Relaxed structures: Hf3V on amorphous Al2O3

The learned potential PET-MAD made the oxide and the electrode by melting and quenching. DFT then relaxed the atoms toward forces of 0.1 eV/Å.

A periodic stack of oxide and electrode (Al58Hf45O87V15), relaxed in r2SCAN:
205
Lattice="10.5 0 0 0 10.5 0 0 0 26.9662" pbc="T T T"
Al 2.612 6.071 0.02
O 8.892 2.373 0.134
O 0.955 6.548 0.314
O 8.997 8.238 0.334
O 4.586 10.047 0.349
Al 1.705 2.836 0.366
O 6.633 6.622 0.419
O 9.191 5.678 0.464
Al 8.695 10.08 0.474
O 3.523 2.388 0.73
Al 4.843 1.183 0.756
O 1.932 9.284 1.021
O 1.093 1.311 1.125
O 0.232 3.744 1.106
Al 5.337 5.667 1.155
Al 7.67 7.685 1.377
O 3.691 6.132 1.489
Al 0.129 5.471 1.646
O 7.322 9.37 1.669
O 9.299 0.564 1.842
Al 9.431 2.395 1.867
O 5.89 1.22 2.186
O 7.998 3.297 2.549
O 5.958 4.858 2.558
Al 0.462 0.575 2.654
Al 2.048 9.101 2.765
O 1.361 5.893 2.903
O 7.507 6.941 2.98
Al 6.744 10.315 2.987
Al 7.811 5.057 3.095
Al 3.05 6.283 3.146
O 0.259 9.265 3.14
O 9.558 5.354 3.158
Al 6.686 2.362 3.32
O 2.16 0.298 3.363
O 10.464 2.125 3.431
O 3.082 7.96 3.475
O 7.521 0.993 4.081
O 3.55 4.877 4.15
O 6.032 9.197 4.184
Al 5.388 4.738 4.293
Al 0.298 5.778 4.338
O 5.513 2.933 4.503
Al 6.737 7.544 4.487
O 7.259 4.804 4.761
O 5.319 6.508 4.839
Al 10.428 8.983 4.825
Al 2.379 0.4 5.095
Al 0.154 2.67 5.103
O 0.941 4.33 5.218
O 0.235 7.263 5.262
O 4.085 0.682 5.39
O 1.527 9.406 5.64
O 9.234 10.001 5.597
O 8.961 2.661 5.729
Al 2.712 4.483 5.7
Al 5.255 9.892 5.664
Al 8.147 0.918 5.831
O 1.32 1.591 5.887
O 7.619 7.689 5.937
Al 5.08 2.151 6.187
Al 7.831 3.983 6.216
O 6.395 0.58 6.371
Al 4.603 6.877 6.437
O 3.67 3.267 6.495
O 3.053 6.013 6.563
O 4.495 8.631 6.609
Al 1.13 8.035 6.851
O 6.402 3.287 6.957
O 8.515 5.26 7.245
Al 7.56 6.794 7.402
O 5.81 6.34 7.592
Al 9.394 9.725 7.558
Hf 1.462 0.878 7.989
V 6.655 0.398 8.483
V 3.556 3.238 8.487
Hf 3.59 9.181 8.574
Hf 2.311 5.889 8.65
Hf 9.887 4.717 8.754
Hf 6.44 3.087 9.023
Hf 9.172 1.535 9.073
O 7.602 7.312 9.12
V 4.172 1.308 9.413
Hf 0.516 8.296 9.412
Hf 5.514 6.801 9.658
V 7.712 9.242 9.778
Hf 1.424 2.829 10.149
V 2.936 7.531 10.771
V 7.253 0.978 10.903
Hf 8.428 6.519 10.948
V 0.579 5.886 11.013
Hf 2.271 10.296 10.98
Hf 3.631 4.812 11.059
Hf 5.189 9.776 11.225
Hf 9.024 3.501 11.413
Hf 10.005 0.654 11.703
Hf 6.405 4.455 11.962
Hf 3.989 2.007 12.144
Hf 0.156 8.306 12.341
Hf 5.12 7.112 12.66
Hf 7.797 8.959 12.659
Hf 1.292 3.834 12.817
V 9.857 5.854 13.343
Hf 6.767 1.784 13.479
Hf 2.111 6.564 13.68
Hf 4.35 4.37 14.084
Hf 3.31 9.248 14.061
Hf 1.511 1.193 14.158
V 9.151 0.453 14.26
V 5.843 9.536 14.345
Hf 9.102 3.345 14.6
Hf 7.266 5.933 14.595
Hf 0.481 8.971 15.163
Hf 4.419 1.544 15.263
V 4.87 7.142 15.514
Hf 1.576 4.318 15.568
V 6.423 3.628 15.91
Hf 7.919 8.701 15.85
Hf 9.784 6.192 16.244
Hf 7.435 1.155 16.395
Hf 10.407 1.43 16.656
V 2.284 10.439 16.728
Hf 2.384 7.403 16.784
V 2.561 2.378 17.136
Hf 4.351 4.724 17.195
Hf 4.947 9.27 17.252
Hf 8.601 3.766 17.735
Hf 6.777 6.757 17.785
Hf 5.187 1.904 18.114
Hf 10.042 9.153 18.066
Hf 1.223 4.4 18.37
V 7.199 9.805 18.54
O 5.15 5.483 19.078
O 2.261 6.288 19.104
Hf 1.116 1.427 19.234
Al 4.052 7.019 19.213
Hf 8.714 1.158 19.398
O 10.062 7.706 19.615
O 7.514 6.335 19.833
O 8.128 3.706 19.85
Al 6.664 4.783 19.954
O 5.33 2.441 20.147
Al 0.934 6.778 20.21
O 7.42 8.936 20.365
Al 6.153 0.801 20.51
Al 8.54 7.583 20.549
Al 9.801 3.612 20.643
O 0.499 5.095 20.969
O 4.269 7.366 21.002
Al 5.793 8.434 20.96
O 7.616 1.208 21.427
Al 4.674 3.403 21.488
O 5.179 10.075 21.467
O 3.253 4.356 21.611
O 1.53 7.696 21.576
O 6.009 4.633 21.67
O 9.227 7.323 22.21
Al 1.71 4.639 22.285
O 6.608 7.544 22.347
O 9.209 3.411 22.418
Al 3.08 7.101 22.363
O 4.906 2.055 22.634
Al 4.409 0.327 22.804
Al 8.19 1.992 22.822
Al 5.957 5.982 22.819
Al 0.313 7.379 23.097
O 1.362 3.17 23.219
O 2.711 0.692 23.269
O 1.676 6.111 23.316
O 4.379 6.28 23.524
O 3.381 8.577 23.465
Al 8.072 7.511 23.608
O 0.462 9.192 23.624
O 9.578 1.307 23.811
Al 10.227 3.046 23.858
Al 2.098 9.678 23.924
O 8.075 9.278 24.139
Al 2.399 2.195 24.237
O 7.098 6.028 24.242
O 5.326 0.244 24.318
O 7.158 2.278 24.254
Al 5.417 2.038 24.399
Al 9.624 10.127 24.431
O 3.903 2.931 24.745
O 9.703 7.148 24.679
Al 4.363 7.617 24.664
Al 6.594 9.764 25.104
O 10.146 4.095 25.167
O 5.838 8.232 25.228
O 2.324 9.897 25.619
O 1.514 1.879 25.726
Al 6.715 5.546 25.895
Al 7.438 2.21 26.11
O 3.366 7.437 26.123
O 10.077 10.238 26.144
O 7.534 4.072 26.157
O 7.464 0.3 26.27
O 5.629 2.187 26.366
Al 4.119 3.493 26.412
Al 9.938 7.01 26.424
O 5.09 4.965 26.487
Al 9.272 4.059 26.616
O 2.522 4.36 26.643
Al 1.168 0.27 26.675
Al 3.258 9.081 26.886

A periodic stack of oxide and electrode (Al58Hf45O87V15), relaxed in r2SCAN:
205
Lattice="10.5 0 0 0 10.5 0 0 0 27.2705" pbc="T T T"
O 2.029 4.495 0.021
Al 5.036 7.66 0.021
O 9.834 0.883 0.096
O 7.24 2.882 0.248
O 2.232 10.024 0.522
O 6.778 7.814 0.582
O 2.491 2.015 0.667
Al 8.316 1.563 0.762
Al 0.388 10.153 0.901
O 0.076 3.417 1.119
Al 2.073 8.042 1.065
O 5.071 3.8 1.235
Al 6.726 4.641 1.274
O 3.899 7.999 1.336
Al 1.225 4.912 1.56
O 0.439 8.57 1.778
Al 2.54 0.809 2.051
O 1.84 6.615 2.139
O 10.137 5.499 2.216
O 6.194 6.016 2.347
O 0.807 0.704 2.413
O 8.725 1.84 2.383
Al 9.409 3.791 2.411
Al 7.062 7.545 2.371
Al 3.958 3.566 2.614
O 7.729 4.245 2.67
O 2.449 4.409 2.769
Al 10.445 7.149 2.845
O 3.531 1.93 3.142
Al 4.224 8.378 3.092
O 5.996 8.79 3.1
O 8.651 7.599 3.225
O 3.421 9.988 3.162
Al 10.038 1.401 3.468
Al 2.356 5.915 3.83
Al 6.592 4.979 3.944
O 10.05 3.19 3.964
O 4.911 4.211 3.999
O 3.819 6.942 4.143
Al 3.965 0.743 4.367
O 0.91 6.855 4.405
O 9.704 0.336 4.724
O 5.771 0.833 4.689
Al 6.245 9.623 4.674
O 6.58 6.599 4.851
O 7.225 3.597 5.133
Al 8.303 7.27 5.066
Al 8.992 3.956 5.217
O 8.987 5.657 5.177
O 2.379 4.604 5.324
O 4.759 8.91 5.384
O 7.658 9.07 5.452
Al 4.075 4.19 5.589
Al 5.013 7.062 5.663
Al 6.316 2.219 5.784
O 3.105 0.527 5.89
Al 9.235 9.809 5.975
Al 0.722 7.157 6.146
O 9.7 8.067 6.154
O 4.625 2.658 6.254
O 9.963 3.248 6.521
Al 1.159 4.01 6.526
O 4.771 5.483 6.499
O 2.167 8.091 6.661
Al 3.442 9.425 6.66
O 7.362 1.706 7.091
O 0.711 5.644 7.147
O 9.545 0.252 7.445
Al 3.498 1.646 7.384
O 2.05 2.798 7.454
Al 9.127 2.09 7.652
V 5.628 8.632 8.227
Hf 5.347 5.97 8.451
Hf 2.782 7.653 8.678
Hf 8.133 7.678 8.783
Hf 6.779 0.858 8.975
Hf 10.271 5.381 9.029
V 4.317 10.068 9.151
Hf 9.731 0.008 9.488
Hf 1.446 2.646 9.548
Hf 4.316 2.062 10.396
V 5.686 7.847 10.392
Hf 9.136 2.848 10.456
Hf 2.123 10.231 10.523
Hf 3.37 4.99 10.743
Hf 0.41 7.683 10.737
Hf 6.479 4.139 10.774
V 7.737 9.261 10.904
V 3.328 7.686 11.356
Hf 8.364 6.444 11.472
Hf 0.547 4.687 11.833
Hf 4.77 9.924 11.976
Hf 7.073 1.386 12.086
Hf 10.142 0.922 12.45
Hf 2.331 2.248 12.621
Hf 5.528 6.369 12.751
V 9.555 8.831 12.781
Hf 4.93 3.522 13.224
Hf 1.855 8.838 13.172
Hf 8.003 4.026 13.411
Hf 7.089 9.003 13.601
Hf 2.571 5.747 13.734
V 0.014 3.006 14.229
Hf 9.95 6.4 14.166
Hf 4.638 0.841 14.652
Hf 4.365 8.155 14.908
Hf 1.242 0.548 14.987
Hf 8.474 1.216 15.02
V 9.356 8.937 15.36
V 4.52 5.349 15.541
Hf 7.169 6.569 15.529
V 0.806 4.577 15.813
Hf 1.545 7.87 15.782
Hf 6.265 3.276 16.143
Hf 3.005 2.9 16.16
V 9.104 3.823 16.26
Hf 6.493 9.939 16.446
V 9.861 9.99 16.937
V 3.351 10.357 16.883
V 0.175 1.825 17.016
Hf 10.124 6.521 17.382
V 4.948 1.413 17.623
Hf 2.444 5.676 17.567
Hf 5.078 7.021 17.657
Hf 7.969 1.575 18.127
Hf 7.535 5.221 18.206
Hf 8.043 8.343 18.241
Hf 1.871 8.814 18.507
Hf 0.125 3.736 18.627
Hf 4.638 4.018 18.871
Al 4.905 9.514 18.876
Hf 2.463 1.341 19.066
O 4.447 2.038 19.678
Al 6.317 7.42 20.028
O 1.679 10.136 20.068
O 7.537 1.45 20.244
O 7.722 8.6 20.313
O 10.192 3.09 20.701
O 5.132 9.845 20.788
O 4.485 4.251 21.044
O 2.358 2.119 21.099
Al 9.009 1.85 21.16
Al 6.308 0.593 21.267
O 9.727 0.25 21.399
Al 4.068 2.544 21.5
O 5.38 7.141 21.517
Al 0.786 9.884 21.534
Al 1.129 3.152 21.743
O 10.343 8.339 21.736
Al 8.661 9.206 21.674
O 7.172 4.98 21.862
Al 5.522 5.404 21.89
Al 4.463 8.613 21.911
O 2.759 8.567 22.219
O 5.393 1.635 22.369
O 1.703 4.67 22.413
O 7.452 10.363 22.507
O 8.32 2.493 22.738
Al 9.807 7.072 22.91
O 8.218 7.86 22.916
Al 8.179 4.283 23.03
O 9.707 5.291 23.231
O 3.618 2.93 23.302
O 1.107 10.311 23.296
O 0.523 2.672 23.364
Al 3.189 4.612 23.382
O 4.792 5.369 23.547
O 5.307 8.909 23.516
Al 1.774 8.67 23.652
Al 7.835 1.097 23.751
Al 6.923 8.252 24.036
Al 0.604 4.382 24.066
Al 4.861 1.991 24.188
O 0.461 7.569 24.173
Al 0.515 1.179 24.297
O 9.292 0.699 24.688
O 7.53 4.43 24.672
O 6.428 1.091 24.849
O 2.18 5.096 24.761
Al 4.197 9.406 24.793
O 3.845 0.644 24.947
O 2.743 8.61 25.034
Al 5.774 5.193 25.102
O 6.559 6.841 25.054
O 7.846 8.91 25.444
O 5.135 3.448 25.507
O 1.459 1.624 25.738
O 10.269 3.937 25.667
Al 0.236 7.582 25.939
Al 8.729 4.795 25.963
O 9.305 6.55 26.085
Al 8.96 10.188 26.167
Al 2.723 5.741 26.31
O 5.146 9.124 26.252
Al 6.052 0.141 26.391
O 4.463 6.161 26.419
Al 7.672 7.235 26.413
Al 2.959 0.908 26.597
O 10.319 9.14 26.583
O 1.674 7.099 26.836
Al 1.069 2.927 27.012
Al 5.489 2.786 27.12
O 7.398 5.387 27.069
O 4.84 1.159 27.199
O 7.537 0.167 27.264

A periodic stack of oxide and electrode (Al58Hf45O87V15), relaxed in r2SCAN:
205
Lattice="10.5 0 0 0 10.5 0 0 0 27.1353" pbc="T T T"
O 8.64 8.043 0.038
O 8.414 1.558 0.142
O 0.731 0.521 0.202
O 6.245 10.322 0.185
Al 6.913 8.675 0.345
O 5.962 7.168 0.491
Al 6.868 5.657 0.658
Al 9.768 6.9 0.782
Al 3.952 6.168 0.882
Al 9.901 1.302 1.016
O 5.279 4.808 0.992
Al 2.165 1.332 1.249
O 5.924 1.988 1.259
Al 2.217 8.674 1.315
Al 7.252 0.725 1.446
O 0.789 7.532 1.614
O 8.39 6.032 1.666
Al 4.854 3.265 1.818
O 2.739 5.312 1.848
O 3.633 7.763 1.988
O 0.626 2.082 2.083
O 3.215 2.509 2.102
O 7.356 9.457 2.094
O 2.346 10.259 2.188
O 8.808 1.118 2.477
Al 1.526 6.188 2.675
O 10.476 5.509 3.251
Al 8.582 5.777 3.425
Al 10.118 1.711 3.513
O 4.808 3.666 3.525
Al 3.173 3.019 3.791
Al 3.96 7.707 3.801
Al 7.349 8.928 3.762
Al 2.264 0.077 3.942
O 7.306 4.525 3.856
O 2.222 6.957 4.143
O 8.21 7.39 4.118
O 0.471 0.288 4.241
O 5.684 8.55 4.284
O 9.75 3.081 4.519
O 3.032 1.476 4.642
O 1.968 3.978 4.606
Al 0.28 4.545 4.74
O 4.912 6.274 4.734
O 3.116 9.218 4.662
Al 5.588 4.585 4.797
O 8.146 10.129 4.962
Al 8.133 3.782 5.309
O 9.17 5.335 5.356
O 10.322 8.215 5.428
Al 9.913 9.968 5.446
O 5.487 1.142 5.706
Al 1.318 7.243 5.655
Al 5.774 7.496 5.748
Al 8.898 7.084 5.886
O 4.26 3.692 5.977
Al 7.093 0.788 6.084
O 1.065 5.515 6.193
Al 3.947 1.733 6.303
O 6.665 4.441 6.309
O 8.036 2.301 6.356
Al 2.578 4.303 6.409
Al 3.343 9.204 6.408
O 7.287 7.372 6.593
O 10.293 0.439 6.864
O 4.624 8.137 6.883
O 2.242 2.556 6.994
O 2.104 8.053 6.984
O 3.366 0.211 7.235
O 7.272 10.351 7.561
Al 0.744 1.792 7.727
Hf 5.239 4.449 7.908
Hf 10.421 5.36 8.116
Hf 8.073 3.439 8.252
Hf 3.521 7.023 8.42
Hf 8.962 0.445 8.607
Hf 7.843 7.069 8.609
Al 6.537 9.633 9.106
Hf 2.771 3.156 9.186
Hf 0.354 8.184 9.205
Hf 3.668 10.364 9.303
V 0.063 3.203 9.829
Hf 5.806 2.075 9.874
Hf 1.762 5.765 10.389
Hf 0.758 0.41 10.567
Hf 6.854 4.753 10.61
V 8.748 9.271 10.681
Hf 5.45 7.409 10.799
Hf 9.48 6.121 10.904
V 2.775 8.27 10.933
Hf 8.615 2.241 11.175
Hf 4.174 4.694 11.609
Hf 3.304 1.671 11.685
Hf 5.801 10.187 11.742
V 1.536 3.691 11.948
Hf 0.297 8.483 12.439
V 8.423 0.186 12.781
Hf 7.829 7.858 12.853
Hf 5.995 2.432 12.979
Hf 3.13 9.754 13.237
Hf 0.547 1.413 13.333
Hf 9.701 4.543 13.311
Hf 2.202 6.302 13.307
V 5.006 7.68 13.578
Hf 6.568 5.294 13.677
Hf 3.079 3.329 14.354
V 6.82 10.107 14.369
Hf 8.309 2.1 14.835
V 4.696 1.005 14.917
V 9.7 6.877 14.955
Hf 9.616 9.781 15.137
V 6.496 7.721 15.335
Hf 2.144 8.23 15.574
V 4.629 9.597 15.674
V 8.314 4.977 15.834
Hf 4.305 5.962 15.796
Hf 0.245 3.305 15.863
Hf 2.07 0.744 16.013
V 1.381 5.764 16.006
Hf 5.741 3.225 16.156
Hf 7.091 0.385 17.049
Hf 8.206 8.055 17.279
V 8.198 3.232 17.42
Hf 2.748 3.764 17.512
Hf 10.126 0.965 17.83
Hf 4.478 0.925 17.933
Hf 0.364 8.478 17.864
Hf 5.268 8.339 18.002
Hf 10.013 5.44 18.082
Hf 6.498 5.593 18.113
V 2.667 9.638 18.226
Hf 2.642 6.706 18.303
O 8.207 1.601 18.454
O 2.623 4.893 19.343
Al 8.552 9.527 19.772
O 9.738 0.473 20.019
O 9.674 5.532 20.148
O 6.896 5.595 20.145
O 2.846 10.117 20.224
Al 8.297 1.704 20.274
Al 0.915 10.296 20.32
Al 10.005 7.33 20.351
Al 3.573 8.464 20.404
O 4.973 1.037 20.452
O 1.469 1.624 20.532
O 5.433 8.671 20.502
O 7.039 3.036 20.567
Al 8.241 4.477 20.698
Al 6.715 7.303 20.654
O 7.5 0.185 20.791
O 9.394 3.006 20.799
O 8.347 8.055 20.848
Al 3.175 1.313 20.895
O 3.763 3.063 20.958
Al 2.884 4.605 21.095
Al 5.471 2.661 21.162
Al 5.908 10.214 21.218
Al 0.485 2.748 21.404
O 1.184 4.35 21.704
O 0.309 7.113 22.022
O 3.151 8.007 22.066
O 0.884 9.797 22.079
O 3.852 5.436 22.245
O 8.563 5.16 22.373
Al 10.399 5.446 22.425
O 6.215 7.031 22.444
O 3.108 0.936 22.643
O 5.736 2.268 22.867
Al 4.405 6.937 22.855
Al 1.499 8.205 22.9
O 5.55 10.082 22.913
O 0.436 2.066 23.023
Al 1.507 0.482 23.294
Al 7.328 5.974 23.387
Al 4.58 1.047 23.604
O 0.095 4.899 24.139
O 6.292 4.854 24.162
Al 5.6 3.33 24.309
O 1.78 6.933 24.337
O 2.005 9.413 24.271
O 4.448 7.86 24.449
O 3.989 2.646 24.53
Al 0.343 3.05 24.511
Al 5.599 9.233 24.488
O 8.483 6.605 24.646
O 1.429 1.241 25.013
O 4.788 0.176 25.165
O 10.048 9.316 25.224
O 9.275 3.234 25.31
Al 2.876 7.928 25.35
Al 8.697 8.276 25.382
O 7.028 8.807 25.358
Al 9.211 5.13 25.458
Al 2.709 2.341 25.62
O 1.676 3.763 25.622
Al 1.506 5.609 25.551
O 6.275 2.41 25.717
Al 1.031 10.037 25.806
Al 7.856 2.894 26.295
O 3.004 6.389 26.458
O 10.444 5.897 26.567
Al 5.252 1.129 26.664
O 7.806 4.662 26.651
O 2.262 8.967 26.717
O 3.418 1.531 27

A periodic stack of oxide and electrode (Al58Hf45O87V15), relaxed in r2SCAN:
205
Lattice="10.5 0 0 0 10.5 0 0 0 26.8644" pbc="T T T"
O 7.709 0.27 0.085
Al 7.048 6.795 0.077
Al 4.904 4.881 0.305
O 5.253 3.12 0.586
O 8.237 2.566 0.685
O 3.057 5.079 0.733
O 5.386 6.469 0.723
O 3.542 8.386 0.846
O 0.509 6.092 0.906
Al 2.004 7.425 0.897
Al 2.804 10.041 0.918
O 4.394 0.528 0.997
O 6.672 8.454 1.03
Al 0.505 1.876 1.318
O 8.386 6.64 1.331
O 1.198 8.995 1.289
Al 6.765 3.082 1.567
O 1.398 3.302 1.645
Al 8.249 0.87 1.669
Al 5.035 7.921 1.715
O 1.931 0.887 1.827
O 8.935 9.747 2.02
Al 1.964 4.933 2.224
Al 8.021 8.246 2.189
Al 9.832 6.099 2.288
O 6.718 1.448 2.388
O 9.764 1.505 2.547
O 6.489 4.482 2.499
Al 0.03 9.23 2.549
Al 5.212 0.527 2.6
O 2.365 6.766 2.585
Al 2.536 2.274 2.933
O 4.935 9.306 2.931
O 9.764 7.692 3.079
O 3.15 3.968 3.24
O 0.423 5.118 3.327
O 4.064 1.481 3.546
O 5.011 6.92 3.515
O 7.39 8.297 3.845
Al 6.404 5.556 3.861
Al 3.253 7.195 4.077
O 0.393 9.93 4.128
Al 10.342 1.128 4.198
O 1.312 2.103 4.271
O 8.038 5.901 4.407
Al 5.854 8.898 4.429
O 6.119 0.176 4.656
Al 3.814 4.398 4.808
Al 8.824 7.419 4.765
Al 0.951 5.461 5.018
O 2.761 5.794 5.061
O 2.527 8.507 5.128
Al 4.708 1.478 5.217
O 5.478 4.783 5.195
O 0.133 6.945 5.344
O 9.062 1.411 5.446
Al 0.622 8.669 5.461
Al 7.32 0.931 5.735
O 3.527 2.899 5.715
O 6.22 2.332 5.772
O 9.148 8.806 5.822
Al 1.791 2.607 5.917
O 5.166 8.496 6.012
O 1.004 4.162 6.198
O 3.947 0.441 6.427
Al 3.521 9.144 6.578
Al 6.055 3.867 6.745
O 1.028 1.289 6.785
Al 9.782 1.66 7.171
O 0.706 9.143 7.17
O 7.279 10.402 7.208
Hf 9.148 9.26 7.845
Hf 5.937 8.854 8.037
O 10.047 3.119 8.15
Al 1.428 0.059 8.292
Hf 4.076 1.409 8.38
Hf 0.938 4.705 8.429
Hf 3.987 5.834 8.504
V 1.408 7.841 8.464
Hf 7.45 6.345 8.764
Hf 7.313 1.058 9.068
V 3.227 8.86 9.316
Hf 5.893 3.704 9.447
V 8.732 4.081 9.35
Hf 10.174 1.699 9.937
V 9.964 6.794 9.961
V 2.926 3.689 10.13
Hf 5.25 7.468 10.618
Hf 5.167 10.341 10.64
Hf 2.184 6.496 10.72
Hf 7.93 8.662 10.662
Hf 0.436 9.324 10.906
Hf 2.477 1.212 11.081
V 8.108 2.992 11.096
Hf 0.239 4.318 11.412
Hf 4.7 5.025 11.801
Hf 7.901 5.74 11.775
Hf 5.358 2.285 12.244
Hf 8.12 0.655 12.29
V 10.448 6.977 12.347
Hf 3.046 9.038 12.572
Hf 0.221 1.656 13.013
Hf 2.491 3.675 13.389
Hf 5.779 10.093 13.617
Hf 5.838 7.207 13.691
Hf 7.912 3.226 13.819
Hf 2.701 6.455 13.842
Hf 8.778 8.48 13.773
Hf 10.27 4.941 14.342
Hf 3.35 1.13 14.533
Hf 5.221 4.432 14.652
Hf 0.905 9.89 14.99
V 6.055 1.854 15.108
V 0.47 7.248 15.281
Hf 8.651 0.741 15.475
V 7.916 6.306 15.648
Hf 3.708 8.727 15.653
Hf 0.728 2.408 15.977
Hf 6.699 8.825 16.105
Hf 2.232 5.081 16.393
Hf 7.348 3.779 16.715
V 9.389 8.534 16.789
Hf 5.243 6.282 16.857
V 5.19 0.515 16.998
Hf 4.176 2.965 16.992
V 2.555 0.491 17.302
Hf 10.017 5.533 17.307
Hf 1.536 8.136 17.61
V 0.072 0.286 17.702
V 7.697 6.898 17.962
Hf 7.515 0.051 18.479
Hf 4.861 9.005 18.675
Hf 1.521 2.686 18.866
O 8.734 5.516 18.976
Al 4.216 1.229 19.337
Al 9.756 8.567 19.288
O 0.311 0.972 19.698
Al 1.803 10.294 19.824
O 1.068 8.504 19.904
O 6.565 9.247 19.907
O 7.905 1.462 20.068
O 3.705 10.121 20.328
Al 9.098 4.844 20.535
Al 9.555 1.749 20.612
O 4.934 2.434 20.595
O 10.211 3.419 20.57
O 2.365 3.198 20.754
O 9.051 8.35 20.848
Al 6.68 2.455 20.876
O 7.467 4.009 20.909
O 0.472 5.907 20.969
Al 1.357 7.416 21.286
Al 7.402 8.52 21.285
Al 3.962 3.804 21.412
O 5.154 5.212 21.402
Al 1.29 4.406 21.501
O 3.133 7.812 21.48
O 1.617 10.324 21.763
Al 6.889 5.387 21.971
O 8.671 5.757 22.038
O 2.811 5.201 22.108
Al 4.063 6.457 22.12
O 6.548 7.199 22.142
Al 3.266 9.623 22.058
O 9.489 0.958 22.243
O 6.703 1.719 22.553
O 7.224 9.413 22.796
O 4.169 0.361 22.972
Al 0.539 0.472 22.982
Al 7.907 0.495 23.009
O 0.342 4.403 23.014
Al 10.094 6.051 22.983
O 0.723 7.456 23.038
O 4.461 3.349 23.126
Al 5.12 1.752 23.387
O 6.788 4.731 23.682
O 4.809 6.58 23.771
O 3.061 8.889 23.778
Al 6.26 7.901 23.86
O 0.999 1.899 24.015
Al 5.03 4.805 24.06
Al 0.161 3.402 24.402
Al 1.495 8.414 24.389
O 0.642 9.983 24.444
O 8.158 0.444 24.708
Al 4.074 10.104 24.673
O 9.487 5.844 24.786
O 5.581 9.247 24.918
O 8.974 3.148 24.956
Al 8.026 4.697 24.96
O 5.021 1.286 25.106
O 7.41 7.788 25.372
Al 1.406 0.931 25.506
O 4.189 4.513 25.537
O 1.038 4.402 25.604
Al 7.17 9.62 25.745
O 1.435 7.355 25.824
Al 8.651 1.615 26.026
Al 0.325 5.99 25.994
O 2.736 10.314 25.958
O 2.684 2.284 26.207
Al 2.604 4.021 26.262
O 7.001 5.106 26.292
O 10.482 1.372 26.553
Al 4.372 1.796 26.639
